Relaxed structures from a DFT study of the aqueous cleavage of the Ge-Ge bond of Ge(SiH3)2(OH)-GeH3 (a cluster model of SiGe) by HF2⁻; 3 further explicit waters

They can include metastable forms and fragments. Learned potentials proposed many of the starting structures.

The reactants' complex (2 F, 2 Ge, 17 H, 4 O and 2 Si atoms, charge -1, singlet), relaxed in B3LYP-D4 in a continuum of water:
27
pbc="F F F"
O -0.139 0.226 1.037
Ge 1.067 0.091 -0.369
Si -0.154 0.509 -2.395
Si 2.681 1.782 0.152
Ge 1.935 -2.194 -0.254
F -3.88 -0.765 -0.663
F -3.734 1.51 -0.822
O -1.726 2.486 0.76
O -1.88 -1.825 0.679
O 1.26 -0.472 3.303
H -2.63 -1.464 0.141
H -0.68 1.897 -2.424
H -1.286 -0.445 -2.51
H 0.76 0.315 -3.552
H 2.002 3.091 0.331
H 3.41 1.439 1.4
H 3.653 1.886 -0.967
H 3.001 -2.434 -1.341
H 0.779 -3.196 -0.461
H 2.565 -2.447 1.132
H -3.807 0.4 -0.749
H -2.451 2.156 0.187
H -1.145 1.702 0.889
H -0.808 -0.504 0.953
H -1.391 -2.411 0.08
H 1.872 -1.134 2.946
H 0.726 -0.199 2.517

The products' complex (2 F, 2 Ge, 17 H, 4 O and 2 Si atoms, charge -1, singlet), relaxed in B3LYP-D4 in a continuum of water:
27
pbc="F F F"
O -2.216 -0.36 -1.117
Ge -0.59 -0.566 -0.27
Si -0.436 -2.485 1.153
Si 1.128 0.884 -1.097
Ge 1.584 0.729 3.105
F -0.114 -1.822 -1.81
F -1.234 0.635 1.107
O -2.5 2.123 -2.226
O -1.807 3.165 0.303
O 2.301 -2.915 -1.974
H -1.772 2.219 -2.858
H 0.957 -2.999 1.133
H -0.818 -2.18 2.554
H -1.341 -3.538 0.623
H 0.788 1.255 -2.496
H 1.278 2.12 -0.291
H 2.419 0.149 -1.101
H 2.852 0.777 3.979
H 1.226 2.15 2.644
H 0.425 0.135 3.921
H -2.241 -0.99 -1.855
H 1.856 -0.159 1.879
H -2.405 1.203 -1.869
H -2.059 2.939 -0.619
H -1.577 2.289 0.682
H 2.893 -2.252 -1.589
H 1.404 -2.506 -1.911

An intermediate (2 F, 2 Ge, 17 H, 4 O and 2 Si atoms, charge -1, singlet), relaxed in B3LYP-D4 in a continuum of water:
27
pbc="F F F"
O -0.247 -1.572 0.207
Ge -0.498 -1.135 -1.535
Si -2.613 -0.069 -1.961
Si 1.577 -0.509 -2.571
Ge 0.158 2.314 0.136
F -0.006 0.258 4.005
F -0.754 -2.85 -2.155
O 2.219 -1.555 1.3
O 1.854 0.759 2.595
O -1.792 -0.144 1.943
H -0.829 -1.063 0.832
H -3.231 0.359 -0.686
H -2.38 1.099 -2.843
H -3.508 -1.038 -2.648
H 2.557 -0.133 -1.524
H 2.11 -1.644 -3.368
H 1.318 0.644 -3.467
H -0.036 3.451 -0.972
H -0.05 1.109 -0.923
H -1.393 2.307 0.563
H 2.067 -0.091 2.111
H 2.864 -1.469 0.581
H 1.332 -1.594 0.851
H 1.495 1.361 1.887
H 0.825 0.483 3.399
H -1.226 -0.01 2.733
H -1.812 0.731 1.512

An intermediate (2 F, 2 Ge, 17 H, 4 O and 2 Si atoms, charge -1, singlet), relaxed in B3LYP-D4 in a continuum of water:
27
pbc="F F F"
O 1.593 0.107 -0.125
Ge 0.656 -1.348 0.541
Si 2.054 -3.039 1.495
Si -1.727 -1.13 0.414
Ge -1.668 2.316 -1.94
F 0.687 -2.178 -1.259
F 0.729 -0.45 2.323
O 0.582 2.383 0.342
O -0.318 1.906 2.713
O 1.107 -0.147 -2.926
H 1.031 1.456 0.169
H 1.365 -3.635 2.669
H 2.376 -4.116 0.525
H 3.317 -2.402 1.952
H -2.337 -2.396 0.901
H -2.213 -0.012 1.259
H -2.142 -0.913 -0.993
H -1.341 1.245 -3.084
H -3.179 1.861 -1.741
H -1.982 3.513 -2.945
H 1.585 0.091 -1.109
H -0.196 2.432 -0.359
H 0.157 2.298 1.269
H -1.284 1.824 2.734
H 0.023 0.973 2.667
H 0.849 -1.002 -2.513
H 0.275 0.361 -2.979

An intermediate (2 F, 2 Ge, 17 H, 4 O and 2 Si atoms, charge -1, singlet), relaxed in B3LYP-D4 in a continuum of water:
27
pbc="F F F"
O 1.015 0.897 -0.348
Ge -0.797 -0.344 -1.531
Si 1.01 -0.593 -3.08
Si -1.963 1.747 -1.486
Ge -0.936 -1.871 0.368
F -2.15 -1.227 -2.544
F 0.208 1.673 1.977
O 1.924 0.117 3.101
O 2.978 -0.777 0.73
O -2.334 1.248 2.283
H 0.668 1.241 0.525
H 1.382 0.728 -3.651
H 0.613 -1.495 -4.194
H 2.2 -1.169 -2.404
H -3.353 1.521 -1.014
H -2.027 2.274 -2.876
H -1.31 2.761 -0.624
H -0.772 -3.316 -0.15
H 0.122 -1.604 1.45
H -2.339 -1.752 1.005
H -1.354 1.383 2.152
H 2.641 -0.544 1.633
H 1.223 0.72 2.713
H 2.709 -1.699 0.595
H 1.734 0.28 -0.08
H 1.432 -0.58 3.56
H -2.522 0.384 1.888

An intermediate (2 F, 2 Ge, 17 H, 4 O and 2 Si atoms, charge -1, singlet), relaxed in B3LYP-D4 in a continuum of water:
27
pbc="F F F"
O -0.435 1.65 0.758
Ge -0.966 -0.424 0.192
Si -3.198 0.248 -0.369
Si 0.983 -0.633 -1.204
Ge -0.451 2.831 -2.365
F -0.768 -0.648 1.973
F -1.369 -2.304 0.071
O 1.894 1.285 2.056
O 2.397 -1.427 1.938
O 0.656 -3.531 1.423
H 0.455 1.623 1.208
H -4.121 -0.455 0.559
H -3.469 -0.189 -1.76
H -3.375 1.713 -0.25
H 2.012 0.381 -0.886
H 0.505 -0.452 -2.597
H 1.539 -2 -1.061
H -1.557 2.049 -3.218
H 0.696 2.678 -3.47
H -0.916 4.284 -2.85
H -0.323 2.158 -0.101
H 2.058 0.312 1.987
H 2.658 1.699 1.627
H 1.756 -2.156 1.755
H 3.161 -1.619 1.375
H 0.312 -3.899 2.251
H -0.133 -3.174 0.957
